Relaxed structures: F-43m SiC(110) on I-42d AgAlTe2(110)

4 cells of SiC(110) on 1 of AgAlTe2(110), with [1-11] along [1-11]; the film is strained by +3.0% and −2.2% in the plane and −0.6% along its normal. The learned potential PET-MAD placed the film on the substrate, for up to three pairs of terminations. DFT then relaxed up to 6 Å on each side of the interface, with the rest of the substrate held and the rest of the film rigid, and the same atoms of each slab alone.

The interface (9 Ag, 9 Al, 48 C, 48 Si and 18 Te atoms), relaxed in r2SCAN+rVV10:
132
Lattice="7.5008 0 0 -2.1458 7.1874 0 0 0 50.4" pbc="T T F"
Te 0.201 2.845 6.548
Te 2.62 6.291 7.195
Ag 7.16 0.499 7.816
Al 2.142 3.804 7.81
Ag -0.656 3.458 9.097
Te 3.977 2.705 9.286
Al 3.734 0.082 9.374
Te -0.849 6.293 9.521
Te 2.865 6.362 11.509
Al 0 0 11.6
Ag 2.677 3.594 11.6
Te 0.079 2.622 11.691
Te -0.994 6.216 13.75
Ag 3.75 0 13.841
Al -1.073 3.594 13.841
Te 3.938 2.768 13.932
Te 0.187 2.768 15.991
Ag 0 0 16.081
Al 2.677 3.594 16.081
Te 2.756 6.216 16.172
Te 3.829 2.622 18.231
Al 3.75 0 18.322
Ag -1.073 3.594 18.322
Te -0.886 6.362 18.413
Te 2.892 6.288 20.404
Al 7.487 0.011 20.547
Te 0.071 2.628 20.655
Ag 2.727 3.488 20.653
Ag 3.683 0.152 22.518
Te -0.948 6.216 22.656
Al 6.371 3.624 22.76
Te 3.93 2.824 23.053
Te 0.338 2.64 24.705
Te 2.864 6.426 24.794
Al 2.602 3.87 25.115
Ag -1.909 6.689 25.165
C 5.261 2.212 27.119
C 2.867 4.011 27.083
C 0.191 0.419 27.193
Si -0.45 2.114 27.173
C 0.435 5.773 27.16
Si 2.227 5.764 27.172
Si 1.932 0.197 27.376
Si 4.638 3.824 27.369
C 2.732 1.309 28.613
Si 4.601 1.296 28.577
C 0.307 3.093 28.595
Si 2.165 3.082 28.587
Si -0.228 4.879 28.601
C 5.398 4.901 28.641
C 2.984 6.692 28.616
Si 4.843 6.683 28.62
Si -0.369 2.183 30.15
C 2.838 3.978 30.135
Si 2.301 5.784 30.15
C 0.16 0.383 30.168
Si 2.037 0.38 30.176
C 5.254 2.173 30.157
Si 4.716 3.969 30.18
C 0.424 5.768 30.168
C 2.713 1.29 31.683
Si 4.594 1.287 31.682
C 0.297 3.082 31.678
Si 2.174 3.09 31.676
Si -0.233 4.883 31.687
C 5.387 4.88 31.688
C 2.973 6.671 31.682
Si 4.85 6.682 31.688
C 0.162 0.385 33.214
Si 2.042 0.39 33.214
Si -0.37 2.187 33.214
C 5.252 2.181 33.214
C 2.84 3.978 33.214
Si 4.719 3.984 33.214
C 0.428 5.775 33.214
Si 2.308 5.781 33.214
C 2.707 1.283 34.743
Si 4.586 1.289 34.743
C 0.295 3.08 34.743
Si 2.175 3.085 34.743
Si -0.237 4.882 34.743
C 5.385 4.877 34.743
C 2.973 6.673 34.743
Si 4.852 6.679 34.743
C 0.162 0.385 36.272
Si 2.042 0.39 36.272
Si -0.37 2.187 36.272
C 5.252 2.181 36.272
C 2.84 3.978 36.272
Si 4.719 3.984 36.272
C 0.428 5.775 36.272
Si 2.308 5.781 36.272
C 2.707 1.283 37.8
Si 4.586 1.289 37.8
C 0.295 3.08 37.8
Si 2.175 3.085 37.8
Si -0.237 4.882 37.8
C 5.385 4.877 37.8
C 2.973 6.673 37.8
Si 4.852 6.679 37.8
C 0.165 0.388 39.324
Si 2.044 0.393 39.328
Si -0.368 2.189 39.328
C 5.254 2.185 39.324
C 2.842 3.982 39.324
Si 4.722 3.986 39.328
C 0.431 5.778 39.324
Si 2.31 5.783 39.328
Si 4.584 1.288 40.829
Si 2.173 3.085 40.829
Si -0.239 4.882 40.829
Si 4.85 6.679 40.829
C 2.703 1.281 40.857
C 0.291 3.078 40.857
C 5.381 4.875 40.857
C 2.969 6.672 40.857
C 0.179 0.408 42.394
Si 2.041 0.391 42.434
Si -0.371 2.188 42.434
C 5.268 2.205 42.394
C 2.856 4.002 42.394
Si 4.719 3.985 42.434
C 0.445 5.799 42.394
Si 2.307 5.782 42.434
Si 4.449 1.11 43.633
Si 2.038 2.906 43.633
Si -0.374 4.703 43.633
Si 4.715 6.5 43.633
C 2.73 1.317 43.878
C 0.318 3.114 43.878
C 5.407 4.911 43.878
C 2.995 6.708 43.878

The strained slab of F-43m SiC(110) alone (48 C and 48 Si atoms), relaxed in r2SCAN+rVV10:
96
Lattice="7.5008 0 0 -2.1458 7.1874 0 0 0 30.24" pbc="T T F"
C 0.176 0.424 6.741
C 5.266 2.221 6.741
C 2.854 4.018 6.741
C 0.442 5.814 6.741
Si 1.91 0.234 6.968
Si -0.502 2.03 6.968
Si 4.587 3.827 6.968
Si 2.175 5.624 6.968
C 2.716 1.316 8.224
Si 4.579 1.299 8.183
C 0.304 3.112 8.224
Si 2.167 3.096 8.183
Si -0.244 4.893 8.183
C 5.393 4.909 8.224
C 2.982 6.706 8.224
Si 4.845 6.69 8.184
C 0.146 0.383 9.769
Si 2.026 0.388 9.784
Si -0.386 2.185 9.783
C 5.236 2.18 9.768
C 2.824 3.976 9.768
Si 4.703 3.982 9.783
C 0.412 5.773 9.768
Si 2.291 5.779 9.783
C 2.699 1.291 11.298
Si 4.578 1.297 11.294
C 0.287 3.089 11.298
Si 2.166 3.093 11.294
Si -0.246 4.891 11.294
C 5.376 4.885 11.298
C 2.964 6.682 11.297
Si 4.843 6.687 11.294
C 0.152 0.389 12.827
Si 2.031 0.395 12.827
Si -0.38 2.192 12.827
C 5.241 2.186 12.827
C 2.829 3.983 12.827
Si 4.709 3.989 12.827
C 0.418 5.78 12.827
Si 2.297 5.786 12.827
C 2.696 1.288 14.356
Si 4.576 1.294 14.356
C 0.285 3.085 14.356
Si 2.164 3.09 14.356
Si -0.248 4.887 14.356
C 5.374 4.881 14.356
C 2.962 6.678 14.356
Si 4.842 6.684 14.356
C 0.152 0.389 15.885
Si 2.031 0.395 15.885
Si -0.38 2.192 15.885
C 5.241 2.186 15.885
C 2.829 3.983 15.885
Si 4.709 3.989 15.885
C 0.418 5.78 15.885
Si 2.297 5.786 15.885
C 2.696 1.288 17.414
Si 4.576 1.294 17.414
C 0.285 3.085 17.414
Si 2.164 3.09 17.414
Si -0.248 4.887 17.414
C 5.374 4.881 17.414
C 2.962 6.678 17.414
Si 4.842 6.684 17.414
C 0.154 0.393 18.937
Si 2.033 0.397 18.941
Si -0.378 2.194 18.941
C 5.243 2.19 18.937
C 2.832 3.987 18.937
Si 4.711 3.991 18.941
C 0.42 5.783 18.937
Si 2.299 5.788 18.941
Si 4.574 1.293 20.443
Si 2.162 3.09 20.443
Si -0.25 4.886 20.443
Si 4.839 6.683 20.443
C 2.692 1.286 20.47
C 0.281 3.083 20.47
C 5.37 4.88 20.47
C 2.958 6.677 20.47
C 0.168 0.413 22.007
Si 2.03 0.396 22.048
Si -0.381 2.193 22.048
C 5.257 2.21 22.007
C 2.845 4.007 22.007
Si 4.708 3.99 22.048
C 0.434 5.804 22.007
Si 2.296 5.787 22.048
Si 4.439 1.115 23.247
Si 2.027 2.911 23.247
Si -0.385 4.708 23.247
Si 4.705 6.505 23.247
C 2.719 1.322 23.492
C 0.307 3.119 23.492
C 5.396 4.916 23.492
C 2.985 6.713 23.492
